Relaxed structures: Cmcm TiSi2(010) on F-43m BN(100)

1 cell of TiSi2(010) on 2 of BN(100), with [001] along [001]; the film is strained by +2.5% and +1.3% in the plane and −0.8% along its normal. The learned potential PET-MAD placed the film on the substrate, for up to three pairs of terminations. DFT then relaxed up to 6 Å on each side of the interface, with the rest of the substrate held and the rest of the film rigid, and the same atoms of each slab alone.

The interface (16 B, 16 N, 8 Si and 4 Ti atoms), relaxed in r2SCAN+rVV10:
44
Lattice="2.5531 2.5531 0 -2.5531 2.5531 0 0 0 40.32" pbc="T T F"
B 2.55 2.555 7.024
N -0.001 1.27 7.408
N -0.001 3.839 7.405
B -1.276 1.277 8.313
B 1.276 1.277 8.312
N -1.264 2.553 9.22
N 1.264 2.553 9.22
B 0 0 10.127
B 0.001 2.554 10.127
N 0 1.276 11.016
N 0 3.83 11.016
B -1.276 1.276 11.919
B 1.276 1.276 11.919
N -1.277 2.553 12.822
N 1.277 2.553 12.822
B 0 0 13.724
B 0 2.553 13.724
N 0 1.276 14.627
N 0 3.83 14.627
B -1.276 1.276 15.53
B 1.276 1.276 15.53
N -1.277 2.553 16.432
N 1.277 2.553 16.432
B 0 0 17.334
B 0 2.553 17.334
N 0 1.274 18.235
N 0 3.833 18.234
B -1.277 1.277 19.142
B 1.277 1.277 19.141
N -1.262 2.553 20.037
N 1.262 2.554 20.037
B 0 2.552 20.76
Ti 0 0.004 21.793
Si 0.001 2.557 22.72
Si -1.278 1.283 24.173
Ti 1.275 1.284 24.741
Si -0.001 0.007 26.72
Si -0.001 2.561 26.728
Ti -1.278 1.284 28.672
Si 1.276 1.284 29.262
Si -0.001 0.005 30.881
Ti -0.001 2.558 31.345
Si -1.275 1.28 33.344
Si 1.272 1.283 33.361

The slab of F-43m BN(100) alone (16 B and 16 N atoms), relaxed in r2SCAN+rVV10:
32
Lattice="2.5531 2.5531 0 -2.5531 2.5531 0 0 0 26.88" pbc="T T F"
B 2.55 2.555 6.736
N -0.001 1.27 7.12
N -0.001 3.839 7.117
B -1.276 1.277 8.024
B 1.276 1.277 8.024
N -1.264 2.553 8.932
N 1.264 2.553 8.931
B 0 0 9.838
B 0.001 2.554 9.839
N 0 1.276 10.728
N 0 3.83 10.728
B -1.276 1.276 11.631
B 1.276 1.276 11.631
N -1.277 2.553 12.533
N 1.277 2.553 12.533
B 0 0 13.436
B 0 2.553 13.436
N 0 1.276 14.339
N 0 3.83 14.339
B -1.276 1.276 15.241
B 1.276 1.276 15.241
N -1.277 2.553 16.144
N 1.277 2.553 16.144
B 0 0 17.044
B 0 2.553 17.046
N 0 1.263 17.947
N 0 3.843 17.947
B -1.276 1.277 18.86
B 1.277 1.277 18.86
N -1.265 2.553 19.766
N 1.264 2.553 19.766
B -0.001 2.553 20.163

The strained slab of Cmcm TiSi2(010) alone (8 Si and 4 Ti atoms), relaxed in r2SCAN+rVV10:
12
Lattice="2.5531 2.5531 0 -2.5531 2.5531 0 0 0 25.6" pbc="T T F"
Ti -0.007 0.017 7.18
Si -0.007 2.57 7.319
Si -1.284 1.294 9.06
Ti 1.27 1.294 9.733
Si -0.007 0.017 11.693
Si -0.007 2.57 11.704
Ti -1.284 1.294 13.665
Si 1.27 1.294 14.255
Si -0.007 0.015 15.874
Ti -0.007 2.567 16.338
Si -1.281 1.29 18.337
Si 1.266 1.292 18.354

The interface (16 B, 16 N, 8 Si and 4 Ti atoms), relaxed in r2SCAN+rVV10:
44
Lattice="2.5531 2.5531 0 -2.5531 2.5531 0 0 0 40.32" pbc="T T F"
B 2.55 2.555 7.041
N -0.001 1.27 7.424
N -0.001 3.839 7.421
B -1.276 1.277 8.329
B 1.276 1.277 8.329
N -1.264 2.553 9.236
N 1.264 2.553 9.236
B 0 0 10.143
B 0.001 2.554 10.143
N 0 1.276 11.033
N 0 3.83 11.033
B -1.276 1.276 11.935
B 1.276 1.276 11.935
N -1.277 2.553 12.838
N 1.277 2.553 12.838
B 0 0 13.741
B 0 2.553 13.741
N 0 1.276 14.643
N 0 3.83 14.643
B -1.276 1.276 15.546
B 1.276 1.276 15.546
N -1.277 2.553 16.449
N 1.277 2.553 16.449
B 0 2.556 17.349
B 0.001 5.103 17.349
N 0.001 1.274 18.244
N 0.001 3.831 18.259
B -1.252 1.273 19.154
B 1.256 1.274 19.154
N -1.253 2.554 20.052
N 1.258 2.552 20.055
B 0.004 2.74 20.906
Si 0.01 4.755 21.302
Si -0.1 1.726 22.643
Ti 0.093 4.795 24.102
Si 0.087 2.28 24.867
Si 1.365 3.569 26.367
Ti -1.198 3.574 26.894
Si 0.077 2.298 28.875
Si 0.078 4.852 28.865
Ti 1.352 3.572 30.825
Si -1.2 3.576 31.443
Si 0.079 4.851 33.162
Ti 0.078 2.298 33.326

The strained slab of Cmcm TiSi2(010) alone (8 Si and 4 Ti atoms), relaxed in r2SCAN+rVV10:
12
Lattice="2.5531 2.5531 0 -2.5531 2.5531 0 0 0 25.6" pbc="T T F"
Si 1.414 3.503 7.146
Si -1.139 3.504 7.163
Ti 0.138 4.78 9.241
Si 0.138 2.227 9.689
Si 1.414 3.504 11.327
Ti -1.139 3.504 11.927
Si 0.136 2.228 13.908
Si 0.138 4.782 13.898
Ti 1.411 3.502 15.858
Si -1.14 3.505 16.476
Si 0.138 4.78 18.194
Ti 0.137 2.227 18.358

The interface (16 B, 16 N, 8 Si and 4 Ti atoms), relaxed in r2SCAN+rVV10:
44
Lattice="2.5531 2.5531 0 -2.5531 2.5531 0 0 0 40.32" pbc="T T F"
B 2.55 2.555 6.789
N -0.001 1.27 7.172
N -0.001 3.839 7.17
B -1.276 1.277 8.077
B 1.276 1.277 8.077
N -1.264 2.553 8.985
N 1.264 2.553 8.984
B 0 0 9.891
B 0.001 2.554 9.891
N 0 1.276 10.781
N 0 3.83 10.781
B -1.276 1.276 11.683
B 1.276 1.276 11.683
N -1.277 2.553 12.586
N 1.277 2.553 12.586
B 0 0 13.489
B 0 2.553 13.489
N 0 1.276 14.391
N 0 3.83 14.391
B -1.276 1.276 15.294
B 1.276 1.276 15.294
N -1.277 2.553 16.197
N 1.277 2.553 16.197
B -2.551 2.553 17.098
B -0.001 2.553 17.098
N 0 1.271 18
N 0 3.835 18
B 1.28 1.288 18.908
B 1.281 3.819 18.908
N -1.246 2.553 19.782
N 1.256 2.552 19.813
B 0.023 2.561 20.465
Si -1.619 2.545 21.622
Ti 0.998 2.551 22.391
Si -0.315 1.278 24.373
Si -0.312 3.815 24.371
Ti -1.581 2.543 26.35
Si 0.969 2.546 26.923
Si -0.306 1.267 28.491
Ti -0.305 3.819 29.047
Si -1.579 2.547 31.041
Si 0.974 2.547 31.058
Ti -0.308 1.265 33.009
Si -0.307 3.816 33.544

The strained slab of Cmcm TiSi2(010) alone (8 Si and 4 Ti atoms), relaxed in r2SCAN+rVV10:
12
Lattice="2.5531 2.5531 0 -2.5531 2.5531 0 0 0 25.6" pbc="T T F"
Si -1.605 2.556 7.048
Ti 0.948 2.556 7.494
Si -0.329 3.833 9.447
Si -0.329 1.28 9.453
Ti -1.605 2.557 11.437
Si 0.947 2.557 12.019
Si -0.328 1.278 13.587
Ti -0.327 3.83 14.143
Si -1.601 2.558 16.137
Si 0.952 2.558 16.155
Ti -0.33 1.276 18.106
Si -0.329 3.827 18.64
